Relaxed surfaces of Cu3RuO6 (R-3)

Miller indices refer to the conventional cell with roughly a = 8.8 Å, c = 9.3 Å. A slab's termination, or an adsorbate's site, needn't be the most stable one. Unless it was free, the lattice is the bulk crystal's, which may come from another functional.

A (12-32) slab (24 Cu, 48 O and 8 Ru atoms, net moment 2.7 μB), relaxed in r2SCAN:
80
Lattice="7.9036 0 0 -0.8802 10.5032 0 0 0 23.6678" pbc="T T F"
O 3.676 6.258 7.589
O 3.501 9.108 7.573
O 7.115 3.513 7.759
Cu 7.318 5.308 7.876
O 5.894 9.155 7.879
O 3.963 1.016 7.984
O 1.177 5.73 8.026
Cu 4.779 7.665 7.971
Cu 4.637 10.476 7.986
O 1.151 0.371 8.055
Cu 0.362 2.104 8.15
O 1.998 3.02 8.305
O 4.358 3.814 8.34
Ru 2.835 4.864 8.319
O 1.042 8.391 8.334
Ru 1.914 10.002 8.315
O 6.108 6.479 8.627
O 6.638 1.193 8.722
Cu -0.743 9.589 9.173
Cu 5.966 3.722 9.274
Cu 3.385 2.259 9.445
Cu 1.017 7.001 9.548
O 2.576 5.009 10.134
O 2.245 10.235 10.115
O 7.317 3.017 10.425
O 0.031 5.708 10.533
O 4.336 7.172 10.495
O 6.939 8.234 10.504
O 0.428 0.367 10.641
O 4.843 2.067 10.635
Cu 0.969 4.045 10.634
Ru 6.119 6.497 10.621
Ru 6.638 1.25 10.704
Cu 3.456 8.847 10.69
O 5.316 4.708 10.757
O 4.98 9.941 10.963
O 2.136 2.646 11.11
O 1.865 7.827 11.053
Cu 2.012 0.191 11.619
Cu 3.404 5.933 11.605
Cu 6.322 9.098 12.049
Cu 4.931 3.356 12.063
O 6.469 1.461 12.615
O 6.199 6.642 12.558
O 2.475 9.851 12.705
O 3.019 4.58 12.911
Cu 4.879 0.442 12.978
Ru 2.215 2.792 13.047
Cu 7.366 5.244 13.034
O 3.492 7.222 13.033
Ru 1.697 8.039 12.964
O 0.003 8.921 13.026
O 0.4 3.581 13.135
O 1.395 1.054 13.164
O 3.999 2.116 13.172
O 1.017 6.272 13.243
O 5.758 4.279 13.534
O 5.209 9.556 13.553
Cu 7.318 2.287 14.12
Cu 4.949 7.029 14.223
Cu 2.369 5.567 14.394
Cu 0.294 10.203 14.495
O 1.696 8.096 14.946
O 2.226 2.809 15.041
O 7.292 0.898 15.334
Ru 5.499 4.424 15.349
O 3.976 5.474 15.327
O 6.336 6.268 15.363
Ru 5.541 9.789 15.353
Cu 0.069 7.184 15.518
O 7.157 3.559 15.642
O -0.72 8.917 15.613
Cu 3.555 1.623 15.697
O 4.372 8.273 15.684
Cu 2.817 9.316 15.682
O 2.44 0.133 15.789
Cu 1.017 3.98 15.792
O 1.22 5.775 15.909
O 4.834 0.18 16.095
O 4.659 3.03 16.079

A (12-32) slab with H added as an adsorbate (24 Cu, 1 H, 48 O and 8 Ru atoms, net moment 1.8 μB), relaxed in r2SCAN with the first 40 atoms held:
81
Lattice="7.9036 0 0 -0.8802 10.5032 0 0 0 23.6678" pbc="T T F"
O 3.676 6.258 6.339
O 3.501 9.108 6.323
O 7.115 3.513 6.509
Cu 7.318 5.308 6.626
O 5.894 9.155 6.629
O 3.963 1.016 6.734
Cu 4.779 7.665 6.721
Cu 4.637 10.476 6.736
O 1.151 0.371 6.805
O 1.177 5.73 6.776
Cu 0.362 2.104 6.9
O 1.998 3.02 7.055
O 4.358 3.814 7.09
Ru 2.835 4.864 7.069
O 1.042 8.391 7.084
Ru 1.914 10.002 7.065
O 6.108 6.479 7.377
O 6.638 1.193 7.472
Cu -0.743 9.589 7.923
Cu 5.966 3.722 8.024
Cu 3.385 2.259 8.195
Cu 1.017 7.001 8.298
O 2.576 5.009 8.884
O 2.245 10.235 8.865
O 7.317 3.017 9.175
O 4.336 7.172 9.245
O 0.031 5.708 9.283
O 6.939 8.234 9.254
O 0.428 0.367 9.391
O 4.843 2.067 9.385
Cu 0.969 4.045 9.384
Ru 6.119 6.497 9.371
Cu 3.456 8.847 9.44
Ru 6.638 1.25 9.454
O 5.316 4.708 9.507
O 4.98 9.941 9.713
O 1.865 7.827 9.803
O 2.136 2.646 9.86
Cu 2.012 0.191 10.369
Cu 3.404 5.933 10.355
Cu 6.339 9.125 10.789
Cu 4.909 3.378 10.856
O 6.393 1.529 11.332
O 6.194 6.608 11.309
O 2.465 9.848 11.458
Cu 4.859 0.45 11.738
O 3.126 4.568 11.694
Ru 1.706 8.009 11.711
Ru 2.241 2.824 11.794
Cu 7.385 5.242 11.787
O 3.491 7.203 11.786
O -0.006 8.893 11.784
O 1.395 1.053 11.925
O 0.44 3.607 11.865
O 3.986 2.115 11.971
O 1.072 6.252 11.981
O 5.249 9.621 12.302
O 5.899 4.158 12.485
Cu 7.533 2.135 12.695
Cu 5.017 7.181 12.847
Cu 2.402 5.482 13.223
Cu 0.347 10.138 13.236
O 1.706 8.089 13.691
O 2.093 2.858 13.81
O 6.313 6.374 13.986
O 7.158 1.035 14.084
Ru 5.544 9.841 14.121
Ru 5.582 4.608 14.201
Cu 0.09 7.202 14.275
O 3.968 5.3 14.427
O 4.381 8.28 14.352
O -0.73 8.972 14.389
Cu 2.811 9.31 14.43
Cu 3.46 1.608 14.466
O 2.39 0.107 14.589
Cu 0.787 3.943 14.623
O 1.227 5.739 14.658
O 4.809 2.845 14.822
O 4.804 0.17 14.875
H 5.583 2.302 15.042
O 6.959 4.039 15.224

A (12-32) slab with S added as an adsorbate (24 Cu, 48 O, 8 Ru and 1 S atoms, net moment 1.5 μB), relaxed in r2SCAN with the first 40 atoms held:
81
Lattice="7.9036 0 0 -0.8802 10.5032 0 0 0 23.6678" pbc="T T F"
O 3.676 6.258 6.339
O 3.501 9.108 6.323
O 7.115 3.513 6.509
Cu 7.318 5.308 6.626
O 5.894 9.155 6.629
O 3.963 1.016 6.734
Cu 4.779 7.665 6.721
Cu 4.637 10.476 6.736
O 1.151 0.371 6.805
O 1.177 5.73 6.776
Cu 0.362 2.104 6.9
O 1.998 3.02 7.055
O 4.358 3.814 7.09
Ru 2.835 4.864 7.069
O 1.042 8.391 7.084
Ru 1.914 10.002 7.065
O 6.108 6.479 7.377
O 6.638 1.193 7.472
Cu -0.743 9.589 7.923
Cu 5.966 3.722 8.024
Cu 3.385 2.259 8.195
Cu 1.017 7.001 8.298
O 2.576 5.009 8.884
O 2.245 10.235 8.865
O 7.317 3.017 9.175
O 4.336 7.172 9.245
O 0.031 5.708 9.283
O 6.939 8.234 9.254
O 0.428 0.367 9.391
O 4.843 2.067 9.385
Cu 0.969 4.045 9.384
Ru 6.119 6.497 9.371
Cu 3.456 8.847 9.44
Ru 6.638 1.25 9.454
O 5.316 4.708 9.507
O 4.98 9.941 9.713
O 1.865 7.827 9.803
O 2.136 2.646 9.86
Cu 2.012 0.191 10.369
Cu 3.404 5.933 10.355
Cu 4.989 3.376 10.831
Cu 6.339 9.134 10.801
O 6.41 1.367 11.337
O 6.217 6.552 11.314
O 2.438 9.868 11.521
O 3.212 4.561 11.7
Ru 1.694 8.061 11.688
Cu 4.889 0.348 11.766
Ru 2.406 2.828 11.823
O 3.491 7.161 11.817
O -0.009 8.914 11.809
O 4.091 2.062 11.912
Cu -0.437 5.236 11.854
O 1.1 6.287 11.943
O 1.337 1.137 11.972
Cu 7.608 2.278 12.271
O 0.716 3.799 12.384
O 5.268 9.54 12.395
O 6.07 3.998 12.471
Cu 5.081 7.184 12.789
Cu 2.475 5.691 13.193
Cu 0.366 10.173 13.255
O 1.724 8.069 13.684
O 2.49 2.738 13.831
O 6.315 6.358 14.023
Ru 5.589 4.643 14.155
O 7.117 1.295 14.277
O 3.914 5.165 14.341
Cu 0.106 7.228 14.297
Ru 5.506 9.714 14.252
Cu 1.233 3.953 14.45
O 4.413 8.163 14.381
O -0.699 9.001 14.429
Cu 2.818 9.234 14.492
O 2.431 0.066 14.647
Cu 3.646 1.462 14.564
O 1.215 5.759 14.674
O 5.143 2.695 14.903
O 4.87 0.02 15.129
O 7.278 3.559 15.169
S 6.563 2.19 15.399

A (12-32) slab with S added as an adsorbate (24 Cu, 48 O, 8 Ru and 1 S atoms, net moment 0.7 μB), relaxed in r2SCAN with the first 40 atoms held:
81
Lattice="7.9036 0 0 -0.8802 10.5032 0 0 0 23.6678" pbc="T T F"
O 3.676 6.258 6.339
O 3.501 9.108 6.323
O 7.115 3.513 6.509
Cu 7.318 5.308 6.626
O 5.894 9.155 6.629
O 3.963 1.016 6.734
Cu 4.779 7.665 6.721
Cu 4.637 10.476 6.736
O 1.151 0.371 6.805
O 1.177 5.73 6.776
Cu 0.362 2.104 6.9
O 1.998 3.02 7.055
O 4.358 3.814 7.09
Ru 2.835 4.864 7.069
O 1.042 8.391 7.084
Ru 1.914 10.002 7.065
O 6.108 6.479 7.377
O 6.638 1.193 7.472
Cu -0.743 9.589 7.923
Cu 5.966 3.722 8.024
Cu 3.385 2.259 8.195
Cu 1.017 7.001 8.298
O 2.576 5.009 8.884
O 2.245 10.235 8.865
O 7.317 3.017 9.175
O 4.336 7.172 9.245
O 0.031 5.708 9.283
O 6.939 8.234 9.254
O 0.428 0.367 9.391
O 4.843 2.067 9.385
Cu 0.969 4.045 9.384
Ru 6.119 6.497 9.371
Cu 3.456 8.847 9.44
Ru 6.638 1.25 9.454
O 5.316 4.708 9.507
O 4.98 9.941 9.713
O 1.865 7.827 9.803
O 2.136 2.646 9.86
Cu 2.012 0.191 10.369
Cu 3.404 5.933 10.355
Cu 4.922 3.354 10.82
Cu 6.403 9.265 10.794
O 6.28 6.658 11.256
O 6.564 1.245 11.418
O 2.504 9.845 11.435
O 2.975 4.602 11.648
O 0.4 3.564 11.725
Cu 7.386 5.204 11.708
Ru 1.717 8.097 11.69
Cu 4.919 0.376 11.839
Ru 2.236 2.819 11.803
O 3.431 7.193 11.843
O -0.019 8.969 11.892
O 1.417 1.092 11.96
O 4.031 2.116 11.952
O 5.71 4.337 12.288
O 0.851 6.383 12.344
Cu 5.126 7.289 12.659
Cu 7.4 2.305 12.793
O 5.089 9.358 12.909
Cu 2.376 5.673 13.118
Cu 0.873 10.199 13.186
O 2.194 2.962 13.736
O 1.555 8.389 13.726
Cu -0.075 7.391 13.896
O 6.24 6.417 13.99
Ru 5.71 4.546 14.117
O 7.237 1.066 14.193
O 7.354 3.712 14.239
O 3.806 5.575 14.378
O 2.859 0.317 14.548
Cu 3.612 1.972 14.529
Ru 5.774 9.956 14.54
Cu 1.166 4.196 14.722
O 4.858 3.191 14.945
Cu 2.811 9.176 14.937
O 7.03 8.803 14.965
O 4.37 10.021 15.587
O 1.797 5.727 15.707
S 3.294 6.054 15.84
O 3.43 7.546 15.827

A (12-32) slab (24 Cu, 48 O and 8 Ru atoms, net moment 1.8 μB), relaxed in r2SCAN with the first 40 atoms held:
80
Lattice="7.9036 0 0 -0.8802 10.5032 0 0 0 23.6678" pbc="T T F"
O 3.676 6.258 6.339
O 3.501 9.108 6.323
O 7.115 3.513 6.509
Cu 7.318 5.308 6.626
O 5.894 9.155 6.629
O 3.963 1.016 6.734
Cu 4.779 7.665 6.721
Cu 4.637 10.476 6.736
O 1.151 0.371 6.805
O 1.177 5.73 6.776
Cu 0.362 2.104 6.9
O 1.998 3.02 7.055
O 4.358 3.814 7.09
Ru 2.835 4.864 7.069
O 1.042 8.391 7.084
Ru 1.914 10.002 7.065
O 6.108 6.479 7.377
O 6.638 1.193 7.472
Cu -0.743 9.589 7.923
Cu 5.966 3.722 8.024
Cu 3.385 2.259 8.195
Cu 1.017 7.001 8.298
O 2.576 5.009 8.884
O 2.245 10.235 8.865
O 7.317 3.017 9.175
O 4.336 7.172 9.245
O 0.031 5.708 9.283
O 6.939 8.234 9.254
O 0.428 0.367 9.391
O 4.843 2.067 9.385
Cu 0.969 4.045 9.384
Ru 6.119 6.497 9.371
Cu 3.456 8.847 9.44
Ru 6.638 1.25 9.454
O 5.316 4.708 9.507
O 4.98 9.941 9.713
O 1.865 7.827 9.803
O 2.136 2.646 9.86
Cu 2.012 0.191 10.369
Cu 3.404 5.933 10.355
Cu 6.332 9.111 10.795
Cu 4.935 3.374 10.873
O 6.393 1.515 11.331
O 6.162 6.586 11.315
O 2.461 9.848 11.471
Cu 4.857 0.442 11.729
O 3.114 4.57 11.674
Ru 1.7 8.014 11.709
Ru 2.238 2.823 11.78
Cu 7.357 5.237 11.838
O 3.493 7.229 11.781
O -0.002 8.9 11.783
O 1.388 1.069 11.918
O 0.44 3.612 11.852
O 1.052 6.262 11.941
O 3.984 2.113 11.986
O 5.243 9.6 12.305
O 5.917 4.078 12.537
Cu 7.524 2.15 12.69
Cu 4.97 7.087 12.93
Cu 2.373 5.504 13.168
Cu 0.355 10.161 13.232
O 1.691 8.099 13.71
O 2.08 2.863 13.8
O 7.206 1.004 14.046
O 6.358 6.37 14.017
Ru 5.547 9.844 14.11
O 4.048 5.537 14.162
Cu 0.07 7.224 14.247
Ru 5.504 4.47 14.274
Cu 3.481 1.671 14.443
O 4.376 8.328 14.396
O -0.723 8.967 14.386
Cu 2.805 9.347 14.435
O 2.409 0.151 14.576
Cu 0.789 3.954 14.584
O 1.178 5.77 14.591
O 4.813 0.218 14.818
O 4.598 3.045 14.852
O 6.979 4.105 15.209

A (12-32) slab with F added as an adsorbate (24 Cu, 1 F, 48 O and 8 Ru atoms, net moment 1.6 μB), relaxed in r2SCAN with the first 40 atoms held:
81
Lattice="7.9036 0 0 -0.8802 10.5032 0 0 0 23.6678" pbc="T T F"
O 3.676 6.258 6.339
O 3.501 9.108 6.323
O 7.115 3.513 6.509
Cu 7.318 5.308 6.626
O 5.894 9.155 6.629
O 3.963 1.016 6.734
Cu 4.779 7.665 6.721
Cu 4.637 10.476 6.736
O 1.151 0.371 6.805
O 1.177 5.73 6.776
Cu 0.362 2.104 6.9
O 1.998 3.02 7.055
O 4.358 3.814 7.09
Ru 2.835 4.864 7.069
O 1.042 8.391 7.084
Ru 1.914 10.002 7.065
O 6.108 6.479 7.377
O 6.638 1.193 7.472
Cu -0.743 9.589 7.923
Cu 5.966 3.722 8.024
Cu 3.385 2.259 8.195
Cu 1.017 7.001 8.298
O 2.576 5.009 8.884
O 2.245 10.235 8.865
O 7.317 3.017 9.175
O 4.336 7.172 9.245
O 0.031 5.708 9.283
O 6.939 8.234 9.254
O 0.428 0.367 9.391
O 4.843 2.067 9.385
Cu 0.969 4.045 9.384
Ru 6.119 6.497 9.371
Cu 3.456 8.847 9.44
Ru 6.638 1.25 9.454
O 5.316 4.708 9.507
O 4.98 9.941 9.713
O 1.865 7.827 9.803
O 2.136 2.646 9.86
Cu 2.012 0.191 10.369
Cu 3.404 5.933 10.355
Cu 4.904 3.368 10.812
Cu 6.26 9.067 10.893
O 6.263 6.658 11.214
O 6.506 1.376 11.368
O 2.475 9.862 11.453
O 3.036 4.62 11.675
Cu 7.415 5.262 11.72
O 3.478 7.287 11.673
Ru 1.701 8.07 11.715
Cu 4.919 0.363 11.849
Ru 2.233 2.798 11.802
O 0.425 3.59 11.834
O -0.008 8.935 11.822
O 1.402 1.075 11.91
O 4.03 2.109 11.945
O 0.998 6.311 12.111
O 5.772 4.357 12.266
O 5.167 9.405 12.586
Cu 7.274 2.361 12.811
Cu 2.415 5.603 13.152
Cu 4.547 7.604 13.167
Cu 0.408 10.196 13.211
O 1.797 8.228 13.734
O 2.238 2.89 13.768
O 4.088 5.894 13.914
O 7.09 0.989 14.053
Ru 5.614 4.696 14.053
O 7.166 3.597 14.357
Cu 0.226 7.229 14.433
O 2.435 0.32 14.525
Cu 3.639 1.817 14.457
O 6.489 6.232 14.48
O -0.646 8.964 14.458
Cu 1.02 4.039 14.563
Cu 2.82 9.533 14.577
Ru 5.687 9.911 14.627
O 1.387 5.811 14.714
O 4.579 3.47 14.81
O 4.39 8.535 14.815
O 4.8 0.395 15.009
F 6.011 10.063 16.454

A (12-32) slab with F added as an adsorbate (24 Cu, 1 F, 48 O and 8 Ru atoms, net moment 1.6 μB), relaxed in r2SCAN with the first 40 atoms held:
81
Lattice="7.9036 0 0 -0.8802 10.5032 0 0 0 23.6678" pbc="T T F"
O 3.676 6.258 6.339
O 3.501 9.108 6.323
O 7.115 3.513 6.509
Cu 7.318 5.308 6.626
O 5.894 9.155 6.629
O 3.963 1.016 6.734
Cu 4.779 7.665 6.721
Cu 4.637 10.476 6.736
O 1.151 0.371 6.805
O 1.177 5.73 6.776
Cu 0.362 2.104 6.9
O 1.998 3.02 7.055
O 4.358 3.814 7.09
Ru 2.835 4.864 7.069
O 1.042 8.391 7.084
Ru 1.914 10.002 7.065
O 6.108 6.479 7.377
O 6.638 1.193 7.472
Cu -0.743 9.589 7.923
Cu 5.966 3.722 8.024
Cu 3.385 2.259 8.195
Cu 1.017 7.001 8.298
O 2.576 5.009 8.884
O 2.245 10.235 8.865
O 7.317 3.017 9.175
O 4.336 7.172 9.245
O 0.031 5.708 9.283
O 6.939 8.234 9.254
O 0.428 0.367 9.391
O 4.843 2.067 9.385
Cu 0.969 4.045 9.384
Ru 6.119 6.497 9.371
Cu 3.456 8.847 9.44
Ru 6.638 1.25 9.454
O 5.316 4.708 9.507
O 4.98 9.941 9.713
O 1.865 7.827 9.803
O 2.136 2.646 9.86
Cu 2.012 0.191 10.369
Cu 3.404 5.933 10.355
Cu 6.329 9.111 10.793
Cu 4.881 3.39 10.864
O 6.392 1.516 11.324
O 6.148 6.556 11.32
O 2.455 9.847 11.474
Cu 4.854 0.444 11.733
O 3.167 4.564 11.658
Ru 1.701 7.999 11.714
Ru 2.222 2.821 11.808
O 0.439 3.608 11.822
O 3.493 7.238 11.77
O -0.008 8.891 11.779
O 1.378 1.066 11.93
Cu 7.356 5.233 11.893
O 1.072 6.236 11.904
O 3.986 2.108 11.957
O 5.235 9.602 12.298
Cu 7.493 2.181 12.695
O 5.972 4.032 12.664
Cu 4.956 7.097 12.922
Cu 2.347 5.418 13.155
Cu 0.341 10.15 13.228
O 1.683 8.068 13.707
O 2.181 2.979 13.752
O 7.158 1.014 14.028
O 6.324 6.388 14.004
Ru 5.536 9.849 14.11
O 4.03 5.513 14.189
Cu 0.047 7.196 14.231
Ru 5.481 4.472 14.365
O 4.365 8.323 14.374
O -0.731 8.963 14.371
Cu 2.788 9.337 14.421
Cu 3.438 1.679 14.503
O 1.105 5.671 14.513
O 2.393 0.142 14.56
O 4.789 0.203 14.818
O 4.588 3.038 14.91
Cu 0.889 3.907 15.014
O 6.883 4.293 15.377
F 1.061 2.506 16.081

A (12-32) slab (30 Cu, 60 O and 10 Ru atoms, net moment 4.6 μB), relaxed in r2SCAN:
100
Lattice="7.9036 0 0 -0.8802 10.5032 0 0 0 26.0915" pbc="T T F"
O 3.654 6.27 7.589
O 3.478 9.115 7.567
O 7.106 3.506 7.724
Cu 7.309 5.299 7.868
O 5.878 9.161 7.874
O 3.941 1.021 8.02
Cu 4.765 7.673 7.956
Cu 4.616 10.478 7.991
O 1.139 0.354 8.052
Cu 0.355 2.097 8.138
O 1.168 5.714 8.069
O 1.991 3.02 8.322
O 4.356 3.829 8.304
Ru 2.839 4.863 8.316
Ru 1.896 9.987 8.326
O 1.035 8.368 8.364
O 6.104 6.487 8.615
O 6.623 1.188 8.713
Cu 5.952 3.688 9.24
Cu -0.762 9.587 9.178
Cu 3.339 2.225 9.481
Cu 0.999 6.994 9.594
O 2.588 4.976 10.139
O 2.218 10.209 10.129
O 7.308 2.996 10.386
O 4.321 7.161 10.501
O 6.917 8.247 10.523
O 0.416 0.363 10.638
O 4.847 2.098 10.619
Cu 0.963 4.019 10.612
O 0.031 5.692 10.565
Ru 6.106 6.483 10.589
Ru 6.618 1.227 10.698
O 5.321 4.701 10.72
Cu 3.433 8.832 10.716
O 4.968 9.922 10.937
O 2.132 2.612 11.083
O 1.865 7.785 11.118
Cu 1.992 0.191 11.636
Cu 3.349 5.95 11.6
Cu 4.962 3.365 12.047
Cu 6.283 9.103 12.072
O 6.25 6.634 12.523
O 6.479 1.397 12.614
O 2.488 9.859 12.675
O 2.981 4.59 12.888
Ru 2.191 2.826 13.046
O 0.384 3.536 12.984
Cu 7.402 5.221 13.035
Ru 1.751 8.078 13.046
O -0.002 8.964 13.032
Cu 4.884 0.431 13.056
O 3.998 2.116 13.107
O 3.504 7.192 13.059
O 1.401 1.062 13.204
O 1.015 6.297 13.417
O 5.807 4.256 13.477
O 5.156 9.522 13.569
Cu 7.324 2.288 14.044
Cu 5.123 7.052 14.019
Cu 2.39 5.461 14.456
Cu 0.153 10.206 14.491
O 2.251 3.04 15.008
O 1.638 8.37 14.973
O 6.438 6.234 15.155
O 6.965 0.951 15.372
Ru 5.668 4.426 15.394
Cu 0.07 7.323 15.376
Cu 3.42 1.633 15.479
O 7.439 3.554 15.473
O 3.967 5.289 15.454
Ru 5.3 9.672 15.503
O 3.472 10.463 15.526
O 4.489 7.908 15.568
O 7.085 8.995 15.59
O 4.978 2.656 15.705
O 1.795 0.677 15.953
O 1.285 5.947 15.962
Cu 2.504 9.162 16.498
Cu 1.044 3.428 16.61
Cu 6.334 1.964 16.851
Cu 4.265 6.569 16.913
O 5.664 4.464 17.379
O 5.303 9.669 17.476
O 2.467 7.788 17.727
Ru 1.544 0.789 17.775
O 0.026 1.824 17.787
O 2.392 2.632 17.77
Ru 1.607 6.169 17.765
Cu 4.028 3.555 17.954
O 3.243 5.298 18.039
O 2.335 10.442 18.022
O 0.441 4.631 18.072
Cu 6.79 5.678 18.1
Cu 6.641 8.483 18.135
Cu 4.977 0.354 18.223
O 5.528 6.995 18.218
O 5.18 2.146 18.367
O 0.025 7.041 18.524
O -0.152 9.885 18.503

A (11-20) slab (18 Cu, 36 O and 6 Ru atoms, net moment 2.9 μB), relaxed in r2SCAN with the first 22 atoms held:
60
Lattice="5.8917 0 0 -1.1808 7.8149 0 0 0 27.4011" pbc="T T F"
O 0.171 4.817 11.451
O 3.548 0.832 11.58
Cu 1.152 1.436 11.877
Cu 4.149 2.472 12.307
O 1.753 3.076 12.604
O 3.949 6.906 12.733
Cu 2.094 7.262 12.864
O 1.672 0.361 13.346
Cu -0.237 5.116 13.289
O 4.087 4.058 13.366
O 1.606 5.554 13.515
O 5.273 1.742 13.663
Ru 0 0 14.277
Ru 2.355 3.907 14.277
O -0.562 6.073 14.891
O 3.105 2.261 15.038
O 0.623 3.757 15.188
O 3.039 7.454 15.208
Cu 4.948 2.699 15.264
Cu 2.617 0.553 15.69
O 0.762 0.909 15.821
O 2.958 4.739 15.95
O 2.475 4.891 7.571
Cu 0.824 5.408 8.248
Cu 3.374 6.36 8.202
O 1.369 7.095 8.154
O 4.282 3.105 8.403
Cu 2.507 3.275 8.449
O 0.69 3.625 8.482
O 4.705 0.289 8.861
Cu 0.414 1.103 9.059
O 2.187 1.634 9.117
O 4.992 5.663 9.09
Ru 3.045 0.062 9.897
Ru 5.168 3.783 9.907
O 2.614 6.149 10.511
O -0.077 2.154 10.594
O 0.11 7.688 10.745
O 3.579 3.597 10.881
Cu 4.504 6.543 10.891
Cu 2.009 4.517 11.346
Cu 0.47 5.3 16.34
Cu 3.612 6.372 16.656
O 4.542 2.998 17.085
O 1.186 7.02 17.059
Cu 2.732 3.37 17.228
Cu 0.294 1.417 17.583
O 4.727 0.131 17.825
O 1.164 4.26 17.781
O 2.199 1.745 18.017
O 4.767 5.55 17.965
Ru 2.858 0.039 18.624
Ru -0.564 3.934 18.889
O -0.179 2.219 19.2
Cu 4.43 6.957 19.371
O 0.198 7.596 19.624
O 3.692 3.865 19.724
O 2.632 6.597 19.745
Cu 2.138 4.778 19.804
O 0.323 4.768 20.209

A (21-31) slab (24 Cu, 48 O and 8 Ru atoms, net moment 2.9 μB), relaxed in r2SCAN with the first 33 atoms held:
80
Lattice="5.8917 0 0 -1.7712 12.5104 0 0 0 24.8789" pbc="T T F"
O 3.359 9.145 10.412
Cu -0.619 11.642 10.429
O 1.016 7.605 10.673
Cu 1.503 9.433 10.659
Ru 1.765 5.796 10.811
O 2.514 3.987 10.95
Cu 2.027 2.16 10.963
O 0.171 2.448 11.211
Cu 2.378 12.461 11.194
Cu 4.358 4.319 11.315
O -0.099 10.121 11.43
O 0.033 5.337 11.612
O 1.753 0.413 11.683
O 4.739 7.611 12.143
Ru 4.12 9.458 12.176
O 3.502 11.304 12.21
O 4.087 1.068 12.74
O 2.367 5.992 12.669
O 2.448 8.795 12.922
Cu -0.237 2.086 13.038
O 3.949 3.957 13.141
Cu -0.029 6.454 13.159
O 1.606 2.418 13.403
Cu 2.094 4.245 13.389
Ru 2.355 0.609 13.541
Cu 0.846 9.482 13.693
O 1.333 11.31 13.68
Cu 2.968 7.274 13.924
O -1.009 9.77 13.941
Cu 3.177 11.642 14.045
O 0.491 4.933 14.16
O 0.623 0.149 14.342
O 0.572 7.736 14.413
O 2.927 11.463 7.041
O -0.079 10.428 7.115
O 2.926 6.708 7.557
O 2.253 0.168 7.686
O 4.3 1.81 7.731
O 2.486 3.836 7.732
Cu -1.23 11.906 7.686
O 2.048 9.049 7.763
Cu 2.527 1.967 7.858
Ru 1.472 10.893 7.865
O 0.733 2.292 8.076
Cu 1.252 7.332 8.104
Cu 3.72 8.341 8.178
Cu 0.797 4.044 8.46
Cu 3.608 5.194 8.467
O -0.496 7.813 8.599
O 0.984 5.714 9.013
O 4.91 3.95 9.301
O 5.831 0.098 9.395
Ru 5.176 1.935 9.373
O 1.532 11.097 9.677
O 3.549 6.23 10.093
O 3.578 1.439 10.214
Cu -0.813 7.355 10.353
O 5.249 2.45 14.861
O 4.111 6.117 14.89
Ru 4.783 4.304 14.964
O 2.991 0.674 15.38
O 2.794 8.376 15.606
Cu 4.334 9.394 15.731
Cu 0.615 1.406 15.784
O 2.876 11.18 16.039
Cu 0.788 11.434 15.99
O 3.296 3.898 16.183
Ru 0.962 7.865 16.222
O 0.198 9.687 16.383
Cu 1.531 4.411 16.541
O -0.264 4.562 16.639
Cu 3.172 2.046 16.68
O 1.928 6.229 16.703
Cu 3.768 6.584 16.7
O 1.382 2.63 16.919
O -0.677 12.387 17.044
O -0.522 7.312 17.105
Ru 3.518 11.991 17.559
O 4.432 1.03 17.708
O 3.393 10.982 18.9

A (3-2-12) slab (30 Cu, 60 O and 10 Ru atoms, net moment 2 μB), relaxed in r2SCAN with the first 38 atoms held:
100
Lattice="7.9036 0 0 0.8802 10.5032 0 0 0 27.3075" pbc="T T F"
Cu 1.049 1.925 11.337
Cu 4.895 3.558 11.435
Cu 3.227 7.371 11.812
O 4.329 1.126 11.863
O 1.406 3.654 12.057
O 4.843 6.421 12.064
O 1.899 8.705 12.127
O 7.13 9.592 12.135
O 6.474 4.341 12.168
O 1.861 0.915 12.715
O 2.085 6.167 12.749
O 6.929 1.602 12.826
O 7.316 7.054 12.757
O 4.372 9.338 12.82
O 4.006 4.13 13.021
Cu 5.988 8.388 13.072
Cu 3.439 1.698 13.449
Cu 7.285 3.331 13.547
Ru 2.191 4.446 13.654
Ru 2.631 9.698 13.654
Cu 5.001 5.561 13.761
Cu 0.944 7.194 13.859
Cu 6.299 0.504 14.236
O 8.281 4.762 14.287
O 5.358 7.29 14.481
O 0.891 10.057 14.488
O 4.97 1.838 14.551
O 2.298 2.725 14.558
O 2.522 7.977 14.592
O 5.813 4.551 15.139
O 2.484 0.187 15.18
O 7.443 2.471 15.243
O 6.037 9.803 15.173
O 2.977 5.238 15.25
O 7.958 7.766 15.444
Cu 1.155 1.52 15.496
Cu 7.391 5.334 15.873
Cu 3.333 6.967 15.97
O 1.226 2.355 6.743
O 1.186 6.838 7.41
O 3.858 2.801 7.837
O 4.122 6.645 7.923
O 3.016 9.181 7.914
Ru 2.019 2.735 8.148
O 2.197 4.536 8.303
Ru 2.512 7.523 8.366
Cu 4.028 4.912 8.85
Cu 7.819 7.062 8.752
O 2.513 1.099 9.02
Cu 4.454 1.492 8.982
Cu 5.199 7.467 9.219
O 0.996 8.72 9.165
Cu 2.068 10.263 9.156
O 5.763 5.242 9.545
O 0.717 2.795 9.554
Cu 7.125 3.891 9.644
O 5.958 10.471 9.802
O 2.461 6.62 9.945
O 5.881 2.471 10.121
O 8.091 5.451 10.227
O 6.76 7.669 10.194
O 3.457 3.821 10.301
O 4.058 8.485 10.415
O 0.087 0.515 10.53
Cu 1.885 4.795 10.584
Cu 8.283 8.719 10.965
Cu 4.722 9.995 11.14
Ru 6.193 0.823 11.25
Ru 6.563 6.038 11.331
Ru 5.723 2.853 15.977
Ru 6.093 8.069 16.057
Cu 8.445 9.4 16.168
Cu 4.003 0.173 16.343
Cu 2.497 4.097 16.724
O 4.296 8.377 16.777
O 0.325 0.407 16.893
O 0.925 5.071 17.006
O 5.526 1.223 17.113
O 4.196 3.441 17.08
O 6.405 6.421 17.186
O 1.922 2.272 17.362
O 7.208 8.924 17.505
Cu 5.161 5.001 17.664
O 6.523 3.65 17.762
O 3.666 6.097 17.753
O 3.386 0.172 18.143
Cu 7.087 1.425 18.088
Cu 3.195 9.132 18.152
Cu 7.833 7.4 18.326
O 1.87 7.793 18.288
Cu 0.355 3.98 18.458
Cu 4.468 1.83 18.555
Ru 1.871 1.369 18.941
O 2.185 4.356 19.005
Ru 2.363 6.157 19.159
O 0.26 2.247 19.384
O 2.247 10.214 19.394
O 0.525 6.091 19.47
O 3.197 2.054 19.897
O 3.156 6.537 20.564
